Relaxed structures from a DFT study of Ru(CH3C(O)CHC(CH2)O)(acac)2 adsorbed on Ru(10-11)

They can include metastable forms and reference structures, such as a clean host or a free molecule. Learned potentials proposed many of the starting structures, and made any amorphous part.

A slab (C15H20O6Ru97), relaxed in rev-vdW-DF2 with the first 48 atoms held:
138
Lattice="12.7002 0 0 -2.2867 12.4927 0 0 0 27.5" pbc="T T F"
Ru -0.196 1.928 6
Ru 6.154 1.928 6
Ru 1.54 4.01 6
Ru 7.89 4.01 6
Ru 3.275 6.092 6
Ru 9.625 6.092 6
Ru -1.339 8.174 6
Ru 5.011 8.174 6
Ru 0.396 10.256 6
Ru 6.746 10.256 6
Ru 2.132 12.338 6
Ru 8.482 12.338 6
Ru 2.401 1.528 6.343
Ru 8.751 1.528 6.343
Ru 4.136 3.61 6.343
Ru 10.486 3.61 6.343
Ru -0.478 5.692 6.343
Ru 5.872 5.692 6.343
Ru 1.257 7.774 6.343
Ru 7.607 7.774 6.343
Ru 2.993 9.856 6.343
Ru 9.343 9.856 6.343
Ru -1.622 11.938 6.343
Ru 4.728 11.938 6.343
Ru 4.419 1.61 8.058
Ru 10.769 1.61 8.058
Ru -0.196 3.692 8.058
Ru 6.154 3.692 8.058
Ru 1.54 5.774 8.058
Ru 7.89 5.774 8.058
Ru 3.275 7.856 8.058
Ru 9.625 7.856 8.058
Ru -1.339 9.939 8.058
Ru 5.011 9.939 8.058
Ru 0.396 12.021 8.058
Ru 6.746 12.021 8.058
Ru 0.665 1.21 8.401
Ru 7.015 1.21 8.401
Ru 2.401 3.292 8.401
Ru 8.751 3.292 8.401
Ru 4.136 5.374 8.401
Ru 10.486 5.374 8.401
Ru -0.478 7.456 8.401
Ru 5.872 7.456 8.401
Ru 1.257 9.539 8.401
Ru 7.607 9.539 8.401
Ru 2.993 11.621 8.401
Ru 9.343 11.621 8.401
Ru 9.025 1.299 10.144
Ru 10.763 3.387 10.136
Ru -0.208 5.469 10.147
Ru 1.522 7.55 10.123
Ru 7.879 7.542 10.145
Ru 3.264 9.634 10.129
Ru 9.611 9.633 10.145
Ru 5.004 11.702 10.146
Ru 2.663 1.303 10.173
Ru 4.401 3.388 10.171
Ru 6.148 5.473 10.154
Ru -1.349 11.719 10.164
Ru 5.246 0.909 10.486
Ru 11.654 0.902 10.498
Ru 0.689 2.975 10.533
Ru 6.984 2.983 10.477
Ru 2.402 5.046 10.523
Ru 8.725 5.063 10.465
Ru 10.47 7.14 10.471
Ru 4.125 7.151 10.5
Ru -0.495 9.237 10.469
Ru 5.87 9.207 10.479
Ru 1.244 11.319 10.484
Ru 7.596 11.313 10.474
Ru 7.346 0.932 12.134
Ru 9.057 3.026 12.124
Ru 10.776 5.127 12.124
Ru -0.192 7.211 12.117
Ru 1.543 9.319 12.111
Ru 7.922 9.296 12.138
Ru 3.332 11.343 12.133
Ru 9.606 11.342 12.133
Ru 0.931 0.967 12.204
Ru 2.697 3.054 12.214
Ru 4.475 5.135 12.181
Ru 6.162 7.197 12.226
Ru 9.885 0.582 12.421
Ru 11.578 2.673 12.407
Ru 7.093 4.712 12.415
Ru 8.78 6.827 12.417
Ru 2.388 6.87 12.437
Ru 10.467 8.889 12.413
Ru 5.885 10.998 12.43
Ru 3.604 0.491 12.469
Ru 5.377 2.592 12.479
Ru 0.633 4.734 12.53
Ru 4.104 8.907 12.527
Ru -0.489 10.918 12.463
O 4.896 5.458 14.172
O 1.044 0.944 14.253
O 2.827 3.04 14.324
Ru 2.87 5.135 14.345
C 5.655 6.635 14.285
C 4.971 7.916 14.433
H -0.917 10.58 14.365
C 2.112 0.22 14.523
C 3.825 2.15 14.506
O 2.595 7.168 14.468
C 3.559 8.179 14.541
C 3.444 0.755 14.628
O 0.888 4.772 14.649
C 5.184 2.57 14.657
H 5.603 8.683 14.89
H 5.343 3.579 15.04
H 7.386 5.499 14.951
H 4.192 0.109 15.096
H 5.864 1.808 15.052
H 11.579 3.013 15.059
C -0.436 11.339 15.081
H 11.022 4.689 15.153
C 6.806 6.393 15.246
H 2.089 9.601 15.178
H 7.494 7.251 15.258
C 3.091 9.265 15.482
H 3.773 10.126 15.463
H 0.455 10.871 15.512
C 11.631 3.934 15.677
C 0.349 4.379 15.769
H -1.236 11.424 15.835
H 6.413 6.225 16.267
O 3.254 5.049 16.359
H 3.031 8.866 16.512
H 11.204 3.719 16.664
C 1.034 4.375 16.988
C 2.373 4.728 17.236
H 0.446 4.078 17.855
H 3.776 4.109 18.729
C 2.882 4.745 18.654
H 3.191 5.768 18.916
H 2.128 4.403 19.372

A slab (C15H20O6Ru97), relaxed in rev-vdW-DF2 with the first 48 atoms held:
138
Lattice="12.7002 0 0 -2.2867 12.4927 0 0 0 27.5" pbc="T T F"
Ru -0.196 1.928 6
Ru 6.154 1.928 6
Ru 1.54 4.01 6
Ru 7.89 4.01 6
Ru 3.275 6.092 6
Ru 9.625 6.092 6
Ru -1.339 8.174 6
Ru 5.011 8.174 6
Ru 0.396 10.256 6
Ru 6.746 10.256 6
Ru 2.132 12.338 6
Ru 8.482 12.338 6
Ru 2.401 1.528 6.343
Ru 8.751 1.528 6.343
Ru 4.136 3.61 6.343
Ru 10.486 3.61 6.343
Ru -0.478 5.692 6.343
Ru 5.872 5.692 6.343
Ru 1.257 7.774 6.343
Ru 7.607 7.774 6.343
Ru 2.993 9.856 6.343
Ru 9.343 9.856 6.343
Ru -1.622 11.938 6.343
Ru 4.728 11.938 6.343
Ru 4.419 1.61 8.058
Ru 10.769 1.61 8.058
Ru -0.196 3.692 8.058
Ru 6.154 3.692 8.058
Ru 1.54 5.774 8.058
Ru 7.89 5.774 8.058
Ru 3.275 7.856 8.058
Ru 9.625 7.856 8.058
Ru -1.339 9.939 8.058
Ru 5.011 9.939 8.058
Ru 0.396 12.021 8.058
Ru 6.746 12.021 8.058
Ru 0.665 1.21 8.401
Ru 7.015 1.21 8.401
Ru 2.401 3.292 8.401
Ru 8.751 3.292 8.401
Ru 4.136 5.374 8.401
Ru 10.486 5.374 8.401
Ru -0.478 7.456 8.401
Ru 5.872 7.456 8.401
Ru 1.257 9.539 8.401
Ru 7.607 9.539 8.401
Ru 2.993 11.621 8.401
Ru 9.343 11.621 8.401
Ru 2.665 1.295 10.144
Ru -0.203 5.468 10.145
Ru 6.155 5.463 10.14
Ru 7.865 7.565 10.096
Ru 9.602 9.625 10.11
Ru 5.009 11.706 10.149
Ru 9.016 1.308 10.157
Ru 4.417 3.374 10.153
Ru 10.762 3.398 10.19
Ru 1.527 7.539 10.161
Ru 3.262 9.628 10.152
Ru -1.36 11.702 10.15
Ru 5.265 0.896 10.481
Ru 11.618 0.925 10.485
Ru 0.665 3.003 10.5
Ru 6.987 2.978 10.489
Ru 2.411 5.079 10.473
Ru 8.724 5.08 10.492
Ru 4.133 7.137 10.46
Ru 10.479 7.116 10.506
Ru -0.49 9.207 10.491
Ru 5.866 9.231 10.469
Ru 1.241 11.309 10.486
Ru 7.61 11.314 10.467
Ru 0.959 0.937 12.132
Ru 7.316 0.947 12.142
Ru 2.721 3.037 12.13
Ru 9.034 3.004 12.142
Ru 6.185 7.227 12.113
Ru 1.595 9.274 12.142
Ru 7.913 9.288 12.11
Ru 3.314 11.361 12.143
Ru 9.626 11.385 12.118
Ru 4.508 5.102 12.199
Ru 10.792 5.087 12.24
Ru -0.167 7.231 12.162
Ru 3.521 0.501 12.405
Ru 9.873 0.555 12.424
Ru 7.046 4.747 12.41
Ru 4.15 8.919 12.421
Ru -0.476 10.981 12.437
Ru 5.872 10.984 12.428
Ru 5.266 2.582 12.472
Ru 11.632 2.565 12.511
Ru 0.73 4.691 12.483
Ru 2.451 6.819 12.513
Ru 8.712 6.834 12.519
Ru 10.495 8.929 12.529
O 3.654 3.132 13.998
C 3.642 5.648 14.238
C 4.285 4.324 14.261
O 10.049 5.134 14.274
O -0.518 7.202 14.265
C 11.128 8.051 14.393
O 1.37 4.904 14.478
Ru -0.669 5.145 14.468
C 2.241 5.993 14.504
C 9.238 6.237 14.507
C 9.759 7.588 14.519
C -1.319 9.476 14.479
O 11.889 3.093 14.64
H -0.26 9.755 14.612
H 4.318 6.389 14.674
H 0.044 0.621 14.98
H 9.094 8.301 15.012
H 10.989 0.638 15.142
H 6.044 3.369 15.144
H 10.681 10.072 15.07
H 7.757 4.913 15.258
C 5.281 4.125 15.386
C 8.177 5.893 15.514
H 7.378 6.648 15.53
C 11.923 0.953 15.643
H 2.772 7.767 15.603
H 5.762 5.065 15.667
C 2.057 6.936 15.678
H 1.044 7.343 15.725
C 11.954 2.441 15.765
H 4.708 3.756 16.256
O -0.734 5.405 16.53
H 8.626 5.817 16.523
H 12.004 0.46 16.619
H 2.259 6.382 16.615
C 12.051 3.05 17.022
C -0.661 4.42 17.349
H 12.117 2.363 17.864
C -0.58 4.825 18.799
H 0.336 5.415 18.957
H 11.272 5.481 19.044
H -0.577 3.965 19.477

A slab (C15H20O6Ru97), relaxed in rev-vdW-DF2 with the first 48 atoms held:
138
Lattice="12.7002 0 0 -2.2867 12.4927 0 0 0 27.5" pbc="T T F"
Ru -0.196 1.928 6
Ru 6.154 1.928 6
Ru 1.54 4.01 6
Ru 7.89 4.01 6
Ru 3.275 6.092 6
Ru 9.625 6.092 6
Ru -1.339 8.174 6
Ru 5.011 8.174 6
Ru 0.396 10.256 6
Ru 6.746 10.256 6
Ru 2.132 12.338 6
Ru 8.482 12.338 6
Ru 2.401 1.528 6.343
Ru 8.751 1.528 6.343
Ru 4.136 3.61 6.343
Ru 10.486 3.61 6.343
Ru -0.478 5.692 6.343
Ru 5.872 5.692 6.343
Ru 1.257 7.774 6.343
Ru 7.607 7.774 6.343
Ru 2.993 9.856 6.343
Ru 9.343 9.856 6.343
Ru -1.622 11.938 6.343
Ru 4.728 11.938 6.343
Ru 4.419 1.61 8.058
Ru 10.769 1.61 8.058
Ru -0.196 3.692 8.058
Ru 6.154 3.692 8.058
Ru 1.54 5.774 8.058
Ru 7.89 5.774 8.058
Ru 3.275 7.856 8.058
Ru 9.625 7.856 8.058
Ru -1.339 9.939 8.058
Ru 5.011 9.939 8.058
Ru 0.396 12.021 8.058
Ru 6.746 12.021 8.058
Ru 0.665 1.21 8.401
Ru 7.015 1.21 8.401
Ru 2.401 3.292 8.401
Ru 8.751 3.292 8.401
Ru 4.136 5.374 8.401
Ru 10.486 5.374 8.401
Ru -0.478 7.456 8.401
Ru 5.872 7.456 8.401
Ru 1.257 9.539 8.401
Ru 7.607 9.539 8.401
Ru 2.993 11.621 8.401
Ru 9.343 11.621 8.401
Ru 2.671 1.3 10.143
Ru 4.399 3.385 10.137
Ru 10.766 3.384 10.142
Ru -0.2 5.463 10.138
Ru 6.14 5.468 10.15
Ru 1.521 7.554 10.14
Ru 9.02 1.301 10.159
Ru 7.883 7.539 10.164
Ru 3.266 9.628 10.177
Ru 9.624 9.617 10.168
Ru -1.352 11.711 10.15
Ru 4.996 11.716 10.16
Ru 5.3 0.877 10.497
Ru 11.611 0.898 10.482
Ru 0.659 2.98 10.471
Ru 7.012 2.967 10.487
Ru 2.393 5.071 10.473
Ru 8.738 5.063 10.462
Ru 4.149 7.157 10.504
Ru 10.477 7.158 10.46
Ru -0.492 9.233 10.476
Ru 5.867 9.203 10.517
Ru 1.268 11.308 10.49
Ru 7.587 11.315 10.485
Ru 0.955 0.97 12.141
Ru 2.682 3.053 12.141
Ru 9.078 3.082 12.117
Ru 4.411 5.114 12.135
Ru 10.807 5.124 12.127
Ru -0.197 7.21 12.134
Ru 1.504 9.278 12.139
Ru 7.918 9.333 12.142
Ru 9.678 11.375 12.135
Ru 7.313 1.025 12.215
Ru 6.165 7.167 12.229
Ru 3.254 11.377 12.202
Ru 3.505 0.599 12.406
Ru 5.223 2.677 12.4
Ru 11.643 2.685 12.414
Ru 6.99 4.673 12.403
Ru 0.652 4.755 12.418
Ru 2.349 6.804 12.407
Ru -0.485 11.017 12.425
Ru 5.945 11.008 12.431
Ru 9.96 0.598 12.454
Ru 8.772 6.72 12.492
Ru 4.092 8.811 12.507
Ru 10.477 8.871 12.535
O 8.164 9.717 14.144
O 6.604 7.195 14.313
Ru 6.173 9.153 14.325
C 7.281 0.947 14.43
C 9.303 8.952 14.441
C 3.33 11.519 14.375
C 4.685 12.008 14.374
O 9.684 0.906 14.514
C 7.904 6.709 14.471
O 5.76 11.204 14.493
C 9.098 7.507 14.577
O 4.261 8.559 14.631
H 7.142 4.686 14.712
H 2.587 12.262 14.695
H 6.45 1.543 14.827
H 2.521 6.514 14.818
H 3.181 10.541 14.836
C 8.585 1.317 14.979
H 9.928 6.993 15.072
H 1.727 8.073 15.132
H 8.842 4.921 15.242
C 7.853 5.393 15.204
H 10.333 10.674 15.24
C 10.152 9.623 15.505
C 2.451 7.355 15.55
H -1.579 9.115 15.611
C 3.795 7.977 15.701
C 8.635 2.152 16.226
H 7.464 5.546 16.23
H 9.577 2.713 16.281
H 7.773 2.827 16.296
O 6.55 9.043 16.342
H 2.073 6.947 16.495
H 9.62 9.588 16.475
C 4.494 7.937 16.911
H 8.589 1.468 17.092
C 5.766 8.475 17.184
H 3.98 7.453 17.739
H 7.268 7.839 18.57
C 6.318 8.396 18.584
H 6.547 9.41 18.945
H 5.624 7.912 19.28

A slab (C15H20O6Ru97), relaxed in rev-vdW-DF2 with the first 48 atoms held:
138
Lattice="12.7002 0 0 -2.2867 12.4927 0 0 0 27.5" pbc="T T F"
Ru -0.196 1.928 6
Ru 6.154 1.928 6
Ru 1.54 4.01 6
Ru 7.89 4.01 6
Ru 3.275 6.092 6
Ru 9.625 6.092 6
Ru -1.339 8.174 6
Ru 5.011 8.174 6
Ru 0.396 10.256 6
Ru 6.746 10.256 6
Ru 2.132 12.338 6
Ru 8.482 12.338 6
Ru 2.401 1.528 6.343
Ru 8.751 1.528 6.343
Ru 4.136 3.61 6.343
Ru 10.486 3.61 6.343
Ru -0.478 5.692 6.343
Ru 5.872 5.692 6.343
Ru 1.257 7.774 6.343
Ru 7.607 7.774 6.343
Ru 2.993 9.856 6.343
Ru 9.343 9.856 6.343
Ru -1.622 11.938 6.343
Ru 4.728 11.938 6.343
Ru 4.419 1.61 8.058
Ru 10.769 1.61 8.058
Ru -0.196 3.692 8.058
Ru 6.154 3.692 8.058
Ru 1.54 5.774 8.058
Ru 7.89 5.774 8.058
Ru 3.275 7.856 8.058
Ru 9.625 7.856 8.058
Ru -1.339 9.939 8.058
Ru 5.011 9.939 8.058
Ru 0.396 12.021 8.058
Ru 6.746 12.021 8.058
Ru 0.665 1.21 8.401
Ru 7.015 1.21 8.401
Ru 2.401 3.292 8.401
Ru 8.751 3.292 8.401
Ru 4.136 5.374 8.401
Ru 10.486 5.374 8.401
Ru -0.478 7.456 8.401
Ru 5.872 7.456 8.401
Ru 1.257 9.539 8.401
Ru 7.607 9.539 8.401
Ru 2.993 11.621 8.401
Ru 9.343 11.621 8.401
Ru 4.423 3.392 10.139
Ru -0.207 5.471 10.14
Ru 1.517 7.554 10.12
Ru 3.259 9.624 10.144
Ru 9.623 9.62 10.148
Ru -1.348 11.712 10.15
Ru 4.998 11.711 10.145
Ru 2.67 1.283 10.158
Ru 9.026 1.3 10.159
Ru 10.756 3.382 10.157
Ru 6.141 5.46 10.166
Ru 7.877 7.54 10.15
Ru 5.277 0.912 10.498
Ru 11.601 0.899 10.488
Ru 0.65 2.982 10.485
Ru 7.03 2.999 10.475
Ru 2.394 5.053 10.484
Ru 8.752 5.053 10.474
Ru 4.123 7.124 10.495
Ru 10.482 7.143 10.473
Ru -0.474 9.226 10.477
Ru 5.862 9.234 10.487
Ru 1.252 11.327 10.487
Ru 7.598 11.31 10.478
Ru 0.957 0.938 12.146
Ru 7.318 0.968 12.128
Ru 2.722 3.015 12.09
Ru 10.799 5.142 12.132
Ru -0.174 7.212 12.126
Ru 1.553 9.305 12.13
Ru 7.928 9.279 12.142
Ru 9.66 11.341 12.141
Ru 3.29 11.351 12.131
Ru 4.419 5.148 12.197
Ru 6.195 7.203 12.154
Ru 9.086 3 12.257
Ru 9.934 0.519 12.439
Ru 11.661 2.654 12.417
Ru 8.758 6.834 12.42
Ru 4.149 8.918 12.411
Ru 10.488 8.892 12.431
Ru 5.873 10.941 12.412
Ru -0.498 10.975 12.423
Ru 3.539 0.508 12.521
Ru 5.28 2.622 12.466
Ru 0.684 4.722 12.483
Ru 7.029 4.742 12.521
Ru 2.432 6.862 12.489
O 7.75 1.113 14.094
C 8.104 3.562 14.246
C 8.555 2.155 14.345
O 3.777 4.961 14.285
O 5.81 2.888 14.433
C 2.651 5.714 14.43
Ru 3.751 2.92 14.481
C 6.692 3.967 14.479
C 1.332 5.111 14.636
C 2.822 7.126 14.617
O 3.804 0.876 14.662
H 8.807 4.242 14.735
H 11.953 2.56 14.9
O 1.798 2.737 14.907
C 1.008 3.76 14.933
H 3.834 7.47 14.853
H 0.583 5.831 14.978
H 2.581 10.958 14.971
H 2.017 7.673 15.114
H 10.198 1.023 15.241
H 0.831 10.86 15.162
H 11.647 4.27 15.373
C 9.491 1.832 15.492
C -0.354 3.43 15.46
C 6.488 4.922 15.635
H 5.483 5.355 15.621
H 7.23 5.731 15.584
C 1.75 11.234 15.648
C 3.974 0.228 15.777
H 10.041 2.708 15.842
H 8.855 1.466 16.318
H -0.269 3.108 16.513
O 3.902 3.2 16.552
H 6.62 4.376 16.588
H 1.883 10.742 16.618
C 4.105 0.845 17.026
C 4.064 2.217 17.354
H 4.252 0.164 17.863
C 4.229 2.618 18.8
H 5.116 3.264 18.896
H 3.362 3.218 19.112
H 4.336 1.756 19.468
